Relaxed structures: I4/mmm Cs2HgO2(101) on R-3m La2GeI2(0001)

2 cells of Cs2HgO2(101) on 4 of La2GeI2(0001), with [010] along [1-210]; the film is strained by +2.7% and +1.9% in the plane and −2.1% along its normal. The learned potential PET-MAD placed the film on the substrate, for up to three pairs of terminations. DFT then relaxed up to 6 Å on each side of the interface, with the rest of the substrate held and the rest of the film rigid, and the same atoms of each slab alone.

The interface (20 Cs, 12 Ge, 10 Hg, 24 I, 24 La and 20 O atoms), relaxed in r2SCAN+rVV10:
110
Lattice="4.4771 0 0 0 15.5092 0 0 0 64.8" pbc="T T F"
I 4.476 0.007 6.781
I 2.237 3.884 6.781
I 4.476 7.761 6.781
I 2.237 11.639 6.781
La 2.237 1.294 8.856
La 4.476 5.171 8.856
La 2.237 9.048 8.856
La 4.476 12.926 8.856
Ge 4.476 2.588 10.526
Ge 2.237 6.465 10.526
Ge 4.476 10.343 10.526
Ge 2.237 14.22 10.526
La 0 0 12.215
La 2.239 3.877 12.215
La 0 7.755 12.215
La 2.239 11.632 12.215
I 2.239 1.292 14.277
I 0 5.17 14.277
I 2.239 9.047 14.277
I 0 12.924 14.277
I 0 2.585 17.617
I 2.239 6.462 17.617
I 0 10.339 17.617
I 2.239 14.217 17.617
La 0 0 19.68
La 2.239 3.877 19.68
La 0 7.755 19.68
La 2.239 11.632 19.68
Ge 2.239 1.292 21.355
Ge 0 5.17 21.355
Ge 2.239 9.047 21.355
Ge 0 12.924 21.355
La 0 2.585 23.03
La 2.239 6.462 23.03
La 0 10.339 23.03
La 2.239 14.217 23.03
I 0 0 25.092
I 2.239 3.877 25.092
I 0 7.755 25.092
I 2.239 11.632 25.092
I 2.239 1.292 28.433
I 0 5.17 28.433
I 2.239 9.047 28.433
I 0 12.924 28.433
La 0 2.585 30.494
La 2.239 6.462 30.494
La 0 10.339 30.494
La 2.239 14.217 30.494
Ge 0.001 0.008 32.199
Ge 2.238 3.872 32.188
Ge 4.476 7.754 32.167
Ge 2.239 11.645 32.178
La 4.476 5.18 33.847
La 2.237 9.055 33.816
La 2.24 1.3 33.867
La 0.002 12.932 33.852
I 2.236 6.518 35.885
I 4.474 10.293 35.9
I 0.004 2.605 35.985
I 2.243 14.209 35.963
Cs 0.073 12.425 39.048
Cs 2.315 4.51 39.076
O 2.317 7.274 39.906
O 0.077 15.053 39.983
Hg 2.313 9.2 40.219
Hg 0.077 1.463 40.307
O 2.311 11.144 40.64
O 0.077 3.408 40.712
Cs 0.077 6.32 41.597
Cs 2.315 14.047 41.641
Cs 0.073 10.899 42.905
Cs 2.316 3.16 42.956
O 2.318 6.01 43.697
O 0.079 13.759 43.706
Hg 0.075 0.127 44.302
Hg 2.314 7.882 44.302
O 0.07 1.93 45.065
O 2.309 9.684 45.065
Cs 0.077 4.905 45.62
Cs 2.315 12.66 45.62
Cs 2.309 1.831 47.073
Cs 0.071 9.586 47.073
O 2.321 4.808 47.629
O 0.083 12.562 47.629
Hg 2.314 6.61 48.391
Hg 0.075 14.364 48.391
O 0.07 0.658 49.154
O 2.309 8.412 49.154
Cs 0.077 3.634 49.709
Cs 2.315 11.388 49.709
Cs 2.309 0.559 51.162
Cs 0.071 8.314 51.162
O 2.321 3.536 51.718
O 0.083 11.29 51.718
Hg 2.314 5.338 52.48
Hg 0.075 13.092 52.48
O 2.309 7.141 53.243
O 0.07 14.895 53.243
Cs 0.076 2.242 53.961
Cs 2.315 9.997 53.961
Cs 0.073 6.808 55.293
Cs 2.312 14.562 55.293
O 2.322 1.939 56.316
O 0.083 9.694 56.316
Hg 2.318 3.891 56.724
Hg 0.08 11.645 56.724
O 2.314 5.816 57.046
O 0.075 13.571 57.046
Cs 0.076 0.709 57.937
Cs 2.315 8.463 57.937

The strained slab of I4/mmm Cs2HgO2(101) alone (20 Cs, 10 Hg and 20 O atoms), relaxed in r2SCAN+rVV10:
50
Lattice="4.4771 0 0 0 15.5092 0 0 0 33.6" pbc="T T F"
Cs 2.319 4.677 7.37
Cs 0.081 12.431 7.37
O 2.323 7.325 8.252
O 0.085 15.08 8.252
Hg 0.082 1.499 8.558
Hg 2.321 9.254 8.558
O 0.08 3.458 8.923
O 2.318 11.213 8.924
Cs 0.083 6.346 9.98
Cs 2.321 14.1 9.98
Cs 2.32 3.162 11.284
Cs 0.081 10.917 11.284
O 2.322 6.003 12.049
O 0.084 13.758 12.049
Hg 0.08 0.118 12.676
Hg 2.318 7.872 12.676
O 0.075 1.921 13.439
O 2.313 9.675 13.439
Cs 0.081 4.896 13.994
Cs 2.32 12.651 13.994
Cs 2.314 1.822 15.447
Cs 0.075 9.576 15.447
O 2.326 4.798 16.003
O 0.087 12.553 16.003
Hg 2.318 6.601 16.765
Hg 0.08 14.355 16.765
O 0.075 0.649 17.528
O 2.313 8.403 17.528
Cs 0.081 3.624 18.083
Cs 2.32 11.379 18.083
Cs 2.314 0.55 19.536
Cs 0.075 8.305 19.536
O 2.326 3.526 20.092
O 0.087 11.281 20.092
Hg 2.318 5.329 20.854
Hg 0.08 13.083 20.854
O 2.313 7.131 21.617
O 0.075 14.886 21.617
Cs 0.081 2.233 22.335
Cs 2.319 9.987 22.335
Cs 0.077 6.798 23.667
Cs 2.316 14.553 23.667
O 2.326 1.93 24.69
O 0.088 9.685 24.69
Hg 2.323 3.881 25.098
Hg 0.084 11.636 25.098
O 2.318 5.807 25.42
O 0.08 13.562 25.42
Cs 0.081 0.699 26.311
Cs 2.319 8.454 26.311
